Relaxed point defects in Ga2Zn2S5 (P1)

Each is one defect in a periodic cell, named by the atoms that it adds and removes. Nearby atoms may have rearranged, and its site needn't be the most stable one. Unless it was free, the lattice is the bulk crystal's, which may come from another functional.

One S vacancy (Ga12S29Zn12, charge +2), loosely relaxed in r2SCAN:
53
Lattice="-8.6516 -4.832 0.0003 2.2125 -9.6636 -0.0003 -0.085 0.031 11.8108" pbc="T T T"
S -3.24 -11.556 0.698
S -7.564 -6.732 0.69
S -1.072 -6.708 0.683
Ga -1.032 -11.14 1.194
Ga -5.386 -6.343 1.231
Ga 1.113 -6.288 1.196
S -6.421 -13.105 1.81
S -4.265 -8.301 1.794
S -2.113 -3.446 1.751
Ga -2.096 -7.734 2.403
Ga 0.048 -2.898 2.422
Ga -4.272 -12.552 2.461
S -1.07 -9.705 3.063
S -5.416 -4.867 3.077
S 1.078 -4.868 3.079
Ga -3.216 -4.337 3.548
Ga -5.388 -9.173 3.61
Ga 1.121 -9.178 3.615
S -4.268 -11.103 4.244
S -2.121 -6.274 4.2
S 0.004 -1.46 4.227
S -5.458 -7.671 5.303
S 1.032 -7.661 5.296
S -3.33 -2.824 5.262
Ga -3.283 -7.325 5.929
Ga -5.466 -12.112 5.971
Ga -1.152 -2.506 5.982
S -2.206 -9.252 6.364
S -6.657 -4.395 6.411
S -0.095 -4.415 6.391
Zn -4.468 -4.214 6.65
Zn -6.643 -8.668 7.093
Zn -0.112 -8.617 7.113
S -5.484 -10.632 7.711
S -3.336 -5.85 7.715
S -1.222 -0.964 7.682
Zn -3.451 -9.614 8.201
Zn -7.58 -5.277 8.339
Zn -1.069 -5.198 8.334
S -6.593 -7.285 8.93
S -0.063 -7.221 8.917
Zn -6.534 -11.638 9.622
Zn -4.434 -6.878 9.648
Zn -1.702 -1.875 9.741
S -5.551 -13.607 10.145
S -3.383 -8.819 10.245
S -1.26 -3.97 10.231
Zn -7.708 -8.347 10.716
Zn -1.223 -8.228 10.655
Zn -5.815 -3.705 11.116
S -6.434 -10.156 11.378
S 0.003 -10.088 11.372
S -4.294 -5.343 11.389

One S vacancy (Ga12S29Zn12, charge -2), loosely relaxed in r2SCAN:
53
Lattice="-8.6516 -4.832 0.0003 2.2125 -9.6636 -0.0003 -0.085 0.031 11.8108" pbc="T T T"
S -7.682 -6.724 0.707
S -1.092 -6.702 0.695
S -3.01 -11.478 0.807
Ga 1.101 -6.357 1.16
Ga -5.503 -6.241 1.195
Ga -0.892 -10.428 1.717
S -4.501 -8.239 1.733
S -6.347 -13.07 1.777
S -2.189 -3.245 1.865
Ga -2.148 -8.181 2.23
Ga -4.226 -12.476 2.363
Ga -0.01 -2.96 2.47
S 1.029 -4.934 3.065
S -5.443 -4.815 3.065
Ga 0.961 -9.513 3.387
Ga -5.457 -9.161 3.577
Ga -3.197 -4.389 3.559
S -2.204 -6.411 4.066
S -4.309 -11.079 4.216
S 0.17 -1.565 4.291
S 1.031 -7.859 5.167
S -5.472 -7.703 5.322
S -3.276 -2.868 5.295
Ga -5.519 -12.196 5.91
Ga -3.275 -7.308 5.903
Ga -1.108 -2.502 5.994
S -2.205 -9.229 6.358
S -6.563 -4.379 6.429
S -0.094 -4.447 6.431
Zn -0.071 -8.679 7.047
Zn -6.631 -8.698 7.117
Zn -4.443 -3.807 7.122
S -5.491 -10.675 7.66
S -3.352 -5.824 7.674
S -1.185 -0.994 7.743
Zn -3.229 -10.051 8.296
Zn -7.582 -5.212 8.362
Zn -1.118 -5.231 8.363
S -2.186 -12.05 8.936
S -6.584 -7.265 8.926
S -0.05 -7.253 8.865
Zn -6.518 -11.691 9.589
Zn -4.39 -6.84 9.61
Zn -2.252 -1.954 9.761
S -5.442 -13.575 10.213
S -3.354 -8.767 10.155
S -1.255 -3.937 10.216
Zn -7.742 -8.297 10.711
Zn -1.194 -8.221 10.68
Zn -5.507 -3.348 10.789
S -6.493 -10.159 11.327
S -4.363 -5.316 11.368
S 0.015 -10.03 11.464

One S vacancy (Ga12S29Zn12, charge -1, atomic moments summing to 0.6 μB), loosely relaxed in r2SCAN:
53
Lattice="-8.6516 -4.832 0.0003 2.2125 -9.6636 -0.0003 -0.085 0.031 11.8108" pbc="T T T"
S -7.612 -6.734 0.694
S -1.089 -6.745 0.705
S -3.037 -11.452 0.833
Ga -5.434 -6.261 1.189
Ga 1.108 -6.336 1.166
Ga -0.879 -10.652 1.607
S -6.377 -13.092 1.774
S -4.399 -8.27 1.758
S -2.158 -3.287 1.829
Ga -4.234 -12.503 2.401
Ga -2.105 -8.012 2.353
Ga 0.027 -2.934 2.44
S 1.048 -4.91 3.063
S -5.433 -4.835 3.067
Ga 0.939 -9.405 3.403
Ga -5.427 -9.167 3.593
Ga -3.215 -4.344 3.574
S -2.18 -6.343 4.127
S -4.313 -11.1 4.229
S 0.071 -1.502 4.245
S 0.98 -7.825 5.166
S -5.482 -7.689 5.312
S -3.306 -2.837 5.297
Ga -5.537 -12.206 5.914
Ga -3.297 -7.305 5.933
Ga -1.139 -2.484 6.005
S -2.24 -9.238 6.351
S -6.592 -4.392 6.417
S -0.098 -4.416 6.423
Zn -6.63 -8.694 7.12
Zn -0.118 -8.688 7.055
Zn -4.48 -3.804 7.118
S -5.514 -10.688 7.653
S -3.355 -5.803 7.674
S -1.195 -0.979 7.74
Zn -3.256 -10.065 8.295
Zn -7.587 -5.211 8.369
Zn -1.111 -5.233 8.359
S -2.186 -12.051 8.934
S -6.571 -7.254 8.918
S -0.055 -7.262 8.873
Zn -6.517 -11.701 9.593
Zn -4.376 -6.836 9.603
Zn -2.234 -1.995 9.723
S -5.44 -13.58 10.228
S -3.372 -8.78 10.156
S -1.234 -3.961 10.228
Zn -7.716 -8.305 10.683
Zn -1.209 -8.271 10.654
Zn -5.502 -3.357 10.771
S -6.479 -10.165 11.337
S 0.027 -10.07 11.433
S -4.329 -5.306 11.363

One S vacancy (Ga12S29Zn12, charge -3, atomic moments summing to 0.6 μB), loosely relaxed in r2SCAN:
53
Lattice="-8.6516 -4.832 0.0003 2.2125 -9.6636 -0.0003 -0.085 0.031 11.8108" pbc="T T T"
S -3.151 -11.543 0.675
S -7.672 -6.715 0.711
S -1.052 -6.82 0.775
Ga 1.113 -6.36 1.167
Ga -5.478 -6.276 1.218
Ga -1.008 -10.713 1.529
S -6.377 -13.065 1.799
S -4.424 -8.207 1.778
S -2.164 -3.376 1.825
Ga -4.27 -12.488 2.345
Ga -1.95 -8.354 2.477
Ga -0.016 -2.935 2.477
S 1.047 -4.904 3.057
S -5.45 -4.794 3.058
Ga 0.706 -9.404 3.419
Ga -5.434 -9.139 3.555
Ga -3.219 -4.354 3.598
S -2.211 -6.31 4.145
S -4.28 -11.061 4.192
S 0.12 -1.533 4.268
S -5.462 -7.7 5.33
S 1.082 -7.734 5.269
S -3.29 -2.799 5.297
Ga -5.479 -12.141 5.93
Ga -3.27 -7.267 5.913
Ga -1.099 -2.488 5.957
S -2.187 -9.187 6.379
S -6.547 -4.356 6.403
S -0.086 -4.429 6.439
Zn -6.617 -8.693 7.116
Zn -0.039 -8.639 7.058
Zn -4.439 -3.789 7.102
S -5.448 -10.639 7.698
S -3.359 -5.798 7.696
S -1.178 -0.994 7.71
Zn -3.197 -10.025 8.308
Zn -7.584 -5.217 8.306
Zn -1.112 -5.233 8.356
S -2.191 -12.054 8.919
S -6.581 -7.255 8.923
S -0.056 -7.243 8.897
Zn -6.522 -11.665 9.593
Zn -4.385 -6.839 9.616
Zn -2.23 -1.989 9.68
S -5.502 -13.598 10.16
S -3.326 -8.75 10.167
S -1.245 -3.956 10.214
Zn -7.741 -8.279 10.721
Zn -1.158 -8.249 10.729
Zn -5.573 -3.401 10.72
S -6.492 -10.139 11.33
S 0.029 -10.119 11.379
S -4.39 -5.316 11.358

One Zn vacancy (Ga12S30Zn11, charge -2), relaxed in r2SCAN:
53
Lattice="-8.6516 -4.832 0.0003 2.2125 -9.6636 -0.0003 -0.085 0.031 11.8108" pbc="T T T"
S -3.221 -11.551 0.677
S -7.567 -6.728 0.69
S -1.059 -6.732 0.675
Ga -1.042 -11.085 1.142
Ga -5.38 -6.271 1.168
Ga 1.1 -6.279 1.171
S -6.422 -13.098 1.801
S -4.287 -8.266 1.808
S -2.14 -3.422 1.793
Ga -4.248 -12.539 2.411
Ga -2.109 -7.7 2.406
Ga 0.029 -2.883 2.414
S -1.069 -9.684 3.039
S -5.43 -4.855 3.069
S 1.087 -4.842 3.059
Ga 1.117 -9.157 3.621
Ga -5.364 -9.149 3.649
Ga -3.233 -4.33 3.618
S -4.298 -11.122 4.22
S -2.163 -6.269 4.205
S -0.008 -1.452 4.223
S -5.466 -7.659 5.326
S 1.045 -7.688 5.314
S -3.324 -2.861 5.324
Ga -3.273 -7.389 6.048
Ga -1.169 -2.495 6.028
Ga -5.462 -12.127 6.066
S -2.227 -9.253 6.331
S -6.596 -4.4 6.408
S -0.079 -4.397 6.423
Zn -6.585 -8.738 7.144
Zn -0.214 -8.68 7.111
Zn -4.5 -3.826 7.213
S -5.416 -10.627 7.709
S -3.346 -5.818 7.708
S -1.198 -0.97 7.705
Zn -1.118 -5.256 8.354
Zn -7.599 -5.233 8.352
S -2.245 -12.016 8.903
S -0.043 -7.252 8.914
S -6.538 -7.24 8.912
Zn -6.464 -11.668 9.519
Zn -2.316 -2.074 9.583
Zn -4.295 -6.943 9.652
S -5.522 -13.616 10.212
S -1.202 -3.953 10.205
S -3.388 -8.839 10.27
Zn -1.28 -8.35 10.59
Zn -7.69 -8.296 10.637
Zn -5.544 -3.442 10.574
S -6.464 -10.162 11.346
S 0.063 -10.163 11.326
S -4.328 -5.296 11.346

One Zn vacancy (Ga12S30Zn11, charge -1, atomic moments summing to 0.6 μB), loosely relaxed in r2SCAN:
53
Lattice="-8.6516 -4.832 0.0003 2.2125 -9.6636 -0.0003 -0.085 0.031 11.8108" pbc="T T T"
S -3.21 -11.58 0.669
S -7.578 -6.727 0.687
S -1.072 -6.748 0.665
Ga 1.118 -6.284 1.142
Ga -1.048 -11.116 1.182
Ga -5.398 -6.286 1.174
S -6.434 -13.102 1.806
S -4.27 -8.275 1.782
S -2.142 -3.446 1.814
Ga -4.258 -12.538 2.414
Ga -2.106 -7.719 2.416
Ga 0.032 -2.894 2.415
S 1.082 -4.867 3.046
S -1.097 -9.696 3.09
S -5.425 -4.855 3.056
Ga -5.371 -9.177 3.618
Ga 1.106 -9.178 3.62
Ga -3.236 -4.34 3.65
S -4.31 -11.127 4.232
S -2.149 -6.306 4.232
S -0.008 -1.459 4.221
S -5.464 -7.68 5.298
S 0.988 -7.712 5.317
S -3.336 -2.822 5.31
Ga -1.179 -2.484 6.027
Ga -5.509 -12.14 6.064
Ga -3.304 -7.341 6.061
S -6.612 -4.392 6.402
S -0.1 -4.393 6.404
S -2.375 -9.184 6.847
Zn -6.61 -8.753 7.12
Zn -0.181 -8.669 7.158
Zn -4.531 -3.745 7.183
S -5.44 -10.639 7.694
S -3.353 -5.721 7.674
S -1.203 -0.973 7.723
Zn -7.6 -5.236 8.351
Zn -1.095 -5.23 8.358
S -2.236 -12.011 8.929
S -6.539 -7.258 8.891
S 0.013 -7.21 8.937
Zn -6.41 -11.678 9.542
Zn -4.313 -6.865 9.545
Zn -2.303 -2.084 9.608
S -3.232 -8.833 9.746
S -5.5 -13.64 10.227
S -1.192 -3.959 10.227
Zn -7.682 -8.294 10.64
Zn -1.204 -8.305 10.6
Zn -5.515 -3.496 10.566
S -6.426 -10.146 11.338
S -4.304 -5.373 11.339
S 0.031 -10.158 11.36

One Ga vacancy (Ga11S30Zn12, charge -3), loosely relaxed in r2SCAN:
53
Lattice="-8.6516 -4.832 0.0003 2.2125 -9.6636 -0.0003 -0.085 0.031 11.8108" pbc="T T T"
S -7.536 -6.721 0.701
S -1.118 -6.727 0.702
S -3.191 -11.622 0.752
Ga -1.123 -11.128 1.076
Ga 1.108 -6.395 1.245
Ga -5.342 -6.236 1.289
S -6.441 -13.061 1.841
S -4.301 -8.307 1.816
S -2.097 -3.413 1.794
Ga -2.145 -7.784 2.416
Ga 0.041 -2.876 2.415
S -1.089 -9.722 3.043
S -5.383 -4.88 3.054
S 1.068 -4.826 3.063
Ga 1.087 -9.084 3.52
Ga -3.296 -4.382 3.533
Ga -5.358 -9.251 3.677
S -4.324 -11.125 4.194
S -2.115 -6.314 4.212
S -0.026 -1.407 4.203
S 1.014 -7.693 5.344
S -5.481 -7.648 5.322
S -3.3 -2.881 5.281
Ga -5.425 -12.067 5.884
Ga -1.155 -2.479 5.941
Ga -3.311 -7.322 5.959
S -2.241 -9.229 6.436
S -6.612 -4.357 6.413
S -0.067 -4.38 6.422
Zn -6.585 -8.67 7.121
Zn -0.119 -8.676 7.117
Zn -4.485 -3.836 7.072
S -5.516 -10.654 7.729
S -3.334 -5.81 7.686
S -1.186 -0.989 7.687
Zn -7.58 -5.191 8.345
Zn -1.09 -5.221 8.345
Zn -3.274 -10.081 8.353
S -6.575 -7.245 8.926
S -0.074 -7.25 8.926
S -4.415 -2.426 8.888
Zn -6.523 -11.69 9.64
Zn -4.375 -6.848 9.611
Zn -2.24 -2 9.599
S -5.472 -13.597 10.203
S -3.369 -8.78 10.196
S -1.221 -3.933 10.193
Zn -7.711 -8.287 10.722
Zn -1.206 -8.306 10.711
Zn -5.529 -3.363 10.808
S 0.095 -10.133 11.327
S -4.335 -5.345 11.337
S -6.53 -10.169 11.378

One Ga vacancy (Ga11S30Zn12, charge -2, atomic moments summing to 0.7 μB), relaxed in r2SCAN:
53
Lattice="-8.6516 -4.832 0.0003 2.2125 -9.6636 -0.0003 -0.085 0.031 11.8108" pbc="T T T"
S -7.529 -6.696 0.688
S -1.121 -6.709 0.699
S -3.147 -11.875 0.896
Ga -1.046 -11.153 1.169
Ga 1.109 -6.39 1.243
Ga -5.342 -6.226 1.219
S -6.458 -13.069 1.838
S -4.322 -8.257 1.841
S -2.052 -3.416 1.8
Ga -2.148 -7.756 2.408
Ga 0.09 -2.856 2.424
S -5.368 -4.562 2.793
S -1.123 -9.711 3.067
S 1.059 -4.827 3.069
Ga 1.084 -9.085 3.533
Ga -3.26 -4.337 3.549
Ga -5.382 -9.242 3.692
S -4.334 -11.106 4.197
S -2.168 -6.29 4.21
S -0.024 -1.404 4.212
S 1.006 -7.686 5.338
S -5.495 -7.61 5.307
S -3.309 -2.872 5.301
Ga -5.432 -12.065 5.885
Ga -3.327 -7.326 5.981
Ga -1.155 -2.477 5.962
S -2.249 -9.231 6.435
S -6.603 -4.356 6.386
S -0.079 -4.386 6.421
Zn -6.601 -8.67 7.111
Zn -0.127 -8.669 7.117
Zn -4.487 -3.859 7.098
S -5.519 -10.65 7.725
S -3.333 -5.828 7.711
S -1.192 -0.979 7.699
Zn -3.281 -10.089 8.348
Zn -7.578 -5.198 8.316
Zn -1.085 -5.222 8.356
S -6.583 -7.253 8.92
S -0.075 -7.257 8.938
S -4.419 -2.432 8.906
Zn -6.524 -11.684 9.639
Zn -4.383 -6.92 9.598
Zn -2.233 -2.008 9.598
S -5.483 -13.609 10.189
S -3.368 -8.843 10.236
S -1.215 -3.932 10.205
Zn -7.701 -8.296 10.721
Zn -1.212 -8.29 10.718
Zn -5.523 -3.459 10.734
S 0.039 -10.153 11.349
S -4.295 -5.375 11.286
S -6.507 -10.172 11.389

One interstitial S atom (Ga12S31Zn12, charge -2), loosely relaxed in r2SCAN:
55
Lattice="-8.6516 -4.832 0.0003 2.2125 -9.6636 -0.0003 -0.085 0.031 11.8108" pbc="T T T"
S -0.832 -6.715 0.326
S -3.266 -11.501 0.7
S -7.727 -6.811 0.741
Ga -1.256 -10.498 1.145
Ga 1.227 -6.323 1.1
Ga -5.604 -6.234 1.253
S -6.367 -13.136 1.778
S -4.301 -8.012 1.852
S -2.116 -4.529 1.983
Ga -2.158 -6.929 2.259
Ga -4.25 -12.527 2.446
Ga -0.114 -3.01 2.538
S -2.06 -1.733 2.648
S -1.337 -8.957 2.885
S -7.445 -9.764 3.019
S -5.538 -4.829 3.163
Ga 1.046 -9.438 3.453
Ga -5.309 -9.126 3.607
Ga -3.315 -4.403 3.862
S -4.235 -11.101 4.243
S -8.303 -6.438 4.434
S -2.244 -6.271 4.586
S 1.082 -7.857 5.181
S -5.443 -7.743 5.402
S -3.305 -2.805 5.455
Ga -5.46 -12.213 5.939
Ga -1.053 -2.516 5.995
Ga -3.32 -7.429 6.164
S -2.221 -9.335 6.499
S -0.083 -4.471 6.471
S -6.537 -4.403 6.473
Zn -0.064 -8.738 7.007
Zn -6.642 -8.727 7.154
Zn -4.421 -3.874 7.197
S -5.484 -10.702 7.675
S -1.169 -1.011 7.729
S -3.386 -5.871 7.859
Zn -3.263 -10.12 8.404
Zn -7.601 -5.238 8.372
Zn -1.137 -5.239 8.375
S -0.003 -7.24 8.743
S -6.609 -7.282 8.95
S -4.436 -2.45 8.989
Zn -6.516 -11.694 9.586
Zn -2.242 -2.022 9.613
Zn -4.451 -6.885 9.714
S -5.532 -13.621 10.226
S -3.349 -8.788 10.226
S -1.27 -3.95 10.223
Zn -1.152 -8.268 10.451
Zn -7.757 -8.332 10.72
Zn -5.597 -3.429 10.738
S 0.009 -10.065 11.233
S -6.367 -10.115 11.276
S -4.463 -5.327 11.417

One interstitial S atom (Ga12S31Zn12, charge -1, atomic moments summing to 0.7 μB), loosely relaxed in r2SCAN:
55
Lattice="-8.6516 -4.832 0.0003 2.2125 -9.6636 -0.0003 -0.085 0.031 11.8108" pbc="T T T"
S -1.017 -6.705 0.615
S -3.313 -11.527 0.663
S -7.635 -6.761 0.726
Ga -1.296 -10.601 1.116
Ga 1.157 -6.334 1.221
Ga -5.495 -6.225 1.203
S -6.42 -13.153 1.82
S -4.332 -8.136 1.813
S -1.95 -4.172 1.787
Ga -4.279 -12.538 2.434
Ga -2.217 -7.386 2.415
Ga 0.081 -2.966 2.528
S -2.026 -1.849 2.528
S -7.443 -9.763 3.112
S -1.403 -9.313 3.08
S -5.432 -4.814 3.092
Ga 1.068 -9.468 3.553
Ga -5.295 -9.173 3.645
Ga -3.206 -4.333 3.674
S -4.239 -11.141 4.261
S -8.316 -6.378 4.435
S -2.173 -6.244 4.394
S 1.048 -7.83 5.232
S -5.421 -7.721 5.375
S -3.27 -2.819 5.372
Ga -5.485 -12.212 5.972
Ga -1.065 -2.501 6.01
Ga -3.284 -7.371 6.085
S -2.223 -9.279 6.493
S -0.083 -4.455 6.45
S -6.548 -4.4 6.464
Zn -6.632 -8.719 7.141
Zn -0.083 -8.69 7.088
Zn -4.429 -3.832 7.134
S -5.504 -10.693 7.699
S -1.185 -0.991 7.736
S -3.357 -5.827 7.773
Zn -3.281 -10.085 8.393
Zn -7.608 -5.235 8.364
Zn -1.125 -5.187 8.377
S -0.047 -7.198 8.845
S -6.613 -7.277 8.936
S -4.432 -2.421 8.949
Zn -6.523 -11.705 9.622
Zn -4.445 -6.852 9.632
Zn -2.249 -1.993 9.628
S -5.533 -13.638 10.232
S -3.426 -8.771 10.229
S -1.261 -3.924 10.241
Zn -1.264 -8.199 10.523
Zn -7.741 -8.315 10.717
Zn -5.587 -3.454 10.682
S -0.05 -9.996 11.246
S -6.476 -10.163 11.356
S -4.374 -5.313 11.369

One interstitial Zn atom (Ga12S30Zn13, charge +2), loosely relaxed in r2SCAN:
55
Lattice="-8.6516 -4.832 0.0003 2.2125 -9.6636 -0.0003 -0.085 0.031 11.8108" pbc="T T T"
Zn -4.304 -9.716 0.007
S -3.177 -11.645 0.706
S -7.601 -6.706 0.683
S -1.068 -6.689 0.695
Ga -0.957 -11.085 1.225
Ga -5.456 -6.189 1.166
Ga 1.1 -6.308 1.274
S -6.437 -13.115 1.804
S -2.137 -3.436 1.791
S -4.289 -8.213 1.866
Ga 0.025 -2.873 2.425
Ga -4.306 -12.568 2.485
Ga -2.04 -7.698 2.453
S -1.071 -9.691 3.096
S -5.439 -4.85 3.082
S 1.068 -4.853 3.086
Ga -3.234 -4.312 3.628
Ga -5.421 -9.189 3.703
Ga 1.128 -9.172 3.668
S -4.275 -11.106 4.241
S -2.15 -6.268 4.231
S 0.014 -1.452 4.23
S 1.02 -7.653 5.325
S -5.486 -7.641 5.32
S -3.332 -2.815 5.306
Ga -5.468 -12.173 6.008
Ga -3.315 -7.322 6.007
Ga -1.166 -2.496 6.005
S -2.242 -9.235 6.395
S -6.603 -4.41 6.411
S -0.093 -4.409 6.406
Zn -6.649 -8.66 7.113
Zn -0.13 -8.697 7.118
Zn -4.484 -3.848 7.087
S -5.499 -10.634 7.699
S -3.323 -5.797 7.703
S -1.203 -0.99 7.717
Zn -3.259 -10.14 8.26
Zn -7.62 -5.234 8.338
Zn -1.077 -5.208 8.354
S -6.566 -7.25 8.925
S -0.063 -7.25 8.908
S -4.416 -2.426 8.903
Zn -6.506 -11.772 9.506
Zn -4.407 -6.762 9.561
Zn -2.223 -2.041 9.603
S -3.285 -8.717 10.106
S -5.526 -13.65 10.234
S -1.255 -3.976 10.242
Zn -7.789 -8.187 10.642
Zn -5.56 -3.551 10.558
Zn -1.085 -8.259 10.717
S -6.572 -10.173 11.308
S 0.057 -10.151 11.354
S -4.28 -5.321 11.365

One interstitial Zn atom (Ga12S30Zn13, charge +1, atomic moments summing to 0.7 μB), loosely relaxed in r2SCAN:
55
Lattice="-8.6516 -4.832 0.0003 2.2125 -9.6636 -0.0003 -0.085 0.031 11.8108" pbc="T T T"
Zn -4.306 -9.678 0.022
S -3.201 -11.623 0.705
S -7.64 -6.698 0.688
S -1.051 -6.692 0.668
Ga -5.463 -6.202 1.141
Ga -0.964 -11.081 1.207
Ga 1.107 -6.292 1.254
S -6.435 -13.099 1.818
S -2.154 -3.432 1.789
S -4.311 -8.186 1.872
Ga -2.052 -7.699 2.418
Ga 0.007 -2.9 2.431
Ga -4.306 -12.563 2.505
S -1.053 -9.682 3.071
S -5.434 -4.855 3.06
S 0.989 -4.881 3.087
Ga -3.232 -4.33 3.621
Ga -5.446 -9.24 3.691
Ga 1.148 -9.202 3.667
S -2.147 -6.279 4.235
S 0.045 -1.489 4.249
S -4.245 -11.158 4.298
S -5.478 -7.658 5.333
S 1.052 -7.67 5.333
S -3.316 -2.827 5.308
Ga -5.437 -12.204 6.025
Ga -3.313 -7.324 5.994
Ga -1.151 -2.509 5.999
S -2.23 -9.233 6.401
S -6.589 -4.447 6.448
S -0.084 -4.42 6.427
Zn -6.638 -8.661 7.115
Zn -0.116 -8.695 7.11
Zn -4.469 -3.853 7.085
S -5.491 -10.639 7.706
S -3.312 -5.8 7.706
S -1.198 -0.994 7.714
Zn -3.255 -10.133 8.255
Zn -7.626 -5.241 8.363
Zn -1.077 -5.209 8.362
S -6.566 -7.251 8.933
S -0.063 -7.249 8.901
S -4.418 -2.418 8.897
Zn -6.516 -11.743 9.516
Zn -4.409 -6.742 9.563
Zn -2.23 -2.026 9.6
S -3.289 -8.705 10.093
S -5.539 -13.628 10.237
S -1.263 -3.963 10.235
Zn -5.575 -3.516 10.567
Zn -7.8 -8.169 10.655
Zn -1.091 -8.248 10.716
S -6.564 -10.131 11.284
S 0.056 -10.135 11.334
S -4.298 -5.283 11.34

One interstitial Ga atom (Ga13S30Zn12, charge +3), relaxed in r2SCAN:
55
Lattice="-8.6516 -4.832 0.0003 2.2125 -9.6636 -0.0003 -0.085 0.031 11.8108" pbc="T T T"
S -7.618 -6.736 0.645
S -1.04 -6.707 0.64
S -3.184 -11.661 0.669
Ga -5.483 -6.188 1.087
Ga -0.907 -11.099 1.19
Ga 1.119 -6.352 1.269
S -2.147 -3.476 1.733
S -6.443 -13.17 1.752
S -4.275 -8.252 1.814
Ga -1.981 -7.738 2.408
Ga 0.009 -2.904 2.393
Ga -4.34 -12.605 2.471
S -5.436 -4.875 3.012
S -1.07 -9.741 3.07
S 1.053 -4.889 3.053
Ga 1.137 -9.226 3.634
Ga -3.229 -4.344 3.585
Ga -5.432 -9.266 3.673
S -4.247 -11.147 4.215
S -2.154 -6.31 4.169
S 0.035 -1.49 4.194
S -5.482 -7.679 5.244
S 1.02 -7.692 5.272
S -3.332 -2.86 5.266
Ga -5.466 -12.235 5.959
Ga -3.318 -7.357 5.954
Ga -1.163 -2.539 5.956
S -0.096 -4.456 6.347
S -2.24 -9.262 6.366
S -6.595 -4.464 6.358
Zn -6.651 -8.707 7.035
Zn -4.484 -3.892 7.04
Zn -0.122 -8.731 7.07
S -5.498 -10.68 7.64
S -3.321 -5.848 7.662
S -1.2 -1.028 7.662
Zn -3.26 -10.221 8.181
Zn -7.633 -5.262 8.28
Zn -1.076 -5.225 8.298
S -6.571 -7.288 8.846
S -0.085 -7.283 8.872
S -4.401 -2.47 8.861
Zn -6.517 -11.838 9.411
Zn -4.446 -6.765 9.502
Zn -2.204 -2.086 9.54
S -3.304 -8.765 10.087
S -5.544 -13.694 10.193
S -1.239 -4.021 10.205
Zn -5.576 -3.616 10.458
Zn -7.806 -8.146 10.574
Zn -1.05 -8.295 10.701
S -6.542 -10.196 11.266
S 0.074 -10.194 11.294
S -4.268 -5.34 11.311
Ga -4.384 -9.719 11.797

One interstitial Ga atom (Ga13S30Zn12, charge +1), loosely relaxed in r2SCAN:
55
Lattice="-8.6516 -4.832 0.0003 2.2125 -9.6636 -0.0003 -0.085 0.031 11.8108" pbc="T T T"
Ga -7.691 -4.401 0.52
S -3.036 -11.443 0.619
S -1.337 -6.658 0.638
S -7.485 -6.759 0.729
Ga -0.913 -11.057 1.212
Ga 0.789 -6.12 1.151
Ga -5.223 -6.315 1.295
S -4.28 -8.366 1.766
S -2.064 -3.401 1.818
S 1.703 -8.043 1.978
Ga -4.066 -12.836 2.098
Ga -2.148 -7.765 2.426
Ga 0.02 -2.797 2.534
S -1.226 -9.767 3.135
S 1.016 -4.777 3.073
S -5.227 -4.961 3.173
Ga -5.364 -9.316 3.579
Ga -3.084 -4.369 3.671
Ga 0.872 -9.139 3.765
S -4.336 -11.314 4.044
S -2.038 -6.348 4.244
S -0.01 -1.32 4.266
S -5.432 -7.765 5.244
S -3.254 -2.833 5.316
S 0.997 -7.633 5.422
Ga -5.43 -12.193 5.918
Ga -3.288 -7.364 5.973
Ga -1.118 -2.462 6.046
S -2.212 -9.269 6.406
S -6.55 -4.414 6.429
S -0.068 -4.383 6.439
Zn -6.572 -8.702 7.071
Zn -4.431 -3.85 7.094
Zn -0.142 -8.657 7.181
S -5.459 -10.677 7.672
S -3.34 -5.838 7.684
S -1.151 -0.939 7.749
Zn -3.232 -10.058 8.334
Zn -7.566 -5.308 8.293
Zn -1.13 -5.216 8.349
S -6.526 -7.273 8.901
S -4.324 -2.382 8.858
S -0.101 -7.235 8.972
Zn -6.598 -11.564 9.566
Zn -4.325 -6.876 9.608
Zn -2.165 -1.989 9.625
S -5.384 -13.482 10.117
S -3.377 -8.827 10.216
S -1.237 -3.951 10.236
Zn -7.708 -8.373 10.542
Zn -1.232 -8.295 10.716
Zn -5.338 -3.323 10.675
S -4.356 -5.32 11.345
S -6.521 -10.165 11.41
S 0.178 -10.083 11.364

One interstitial Ga atom (Ga13S30Zn12, charge +2, atomic moments summing to 0.7 μB), loosely relaxed in r2SCAN:
55
Lattice="-8.6516 -4.832 0.0003 2.2125 -9.6636 -0.0003 -0.085 0.031 11.8108" pbc="T T T"
S -3.201 -11.537 0.709
S -7.448 -6.841 0.742
S -1.065 -6.696 0.708
Ga -5.236 -6.272 1.248
Ga 1.082 -6.177 1.198
Ga -1.042 -11.153 1.297
S -4.218 -8.294 1.811
S -2.099 -3.441 1.823
S -6.401 -13.016 1.911
Ga -4.153 -12.516 2.498
Ga -2.072 -7.72 2.451
Ga 0.036 -2.906 2.521
S -7.555 -9.693 3.121
S -1.039 -9.699 3.106
S -5.389 -4.863 3.1
Ga -5.345 -9.149 3.639
Ga 1.116 -9.187 3.738
Ga -3.193 -4.353 3.673
S -4.243 -11.078 4.28
S -2.09 -6.289 4.252
S 0.058 -1.443 4.274
S -5.442 -7.634 5.301
S -3.293 -2.821 5.32
S 1.044 -7.631 5.353
Ga -5.432 -12.143 6.016
Ga -3.285 -7.317 6.019
Ga -1.139 -2.51 6.024
S -2.214 -9.23 6.423
S -6.555 -4.393 6.357
S -0.057 -4.407 6.435
Zn -6.585 -8.663 7.082
Zn -0.124 -8.649 7.129
Zn -4.453 -3.859 7.105
S -5.445 -10.612 7.704
S -3.317 -5.806 7.729
S -1.169 -0.959 7.71
Zn -7.571 -5.309 8.203
Zn -3.207 -10.028 8.362
Zn -1.086 -5.22 8.357
S -6.551 -7.247 8.909
S -0.045 -7.241 8.943
S -4.405 -2.413 8.891
Zn -2.205 -2.12 9.483
Zn -6.551 -11.539 9.554
Zn -4.361 -6.851 9.598
S -5.361 -13.492 10.017
S -3.413 -8.792 10.242
S -1.213 -3.974 10.253
Zn -7.684 -8.381 10.569
Zn -1.314 -8.129 10.649
Zn -5.379 -3.415 10.732
S -0.181 -10.178 11.268
S -6.402 -10.146 11.382
S -4.263 -5.316 11.358
Ga -0.102 -0.021 11.744
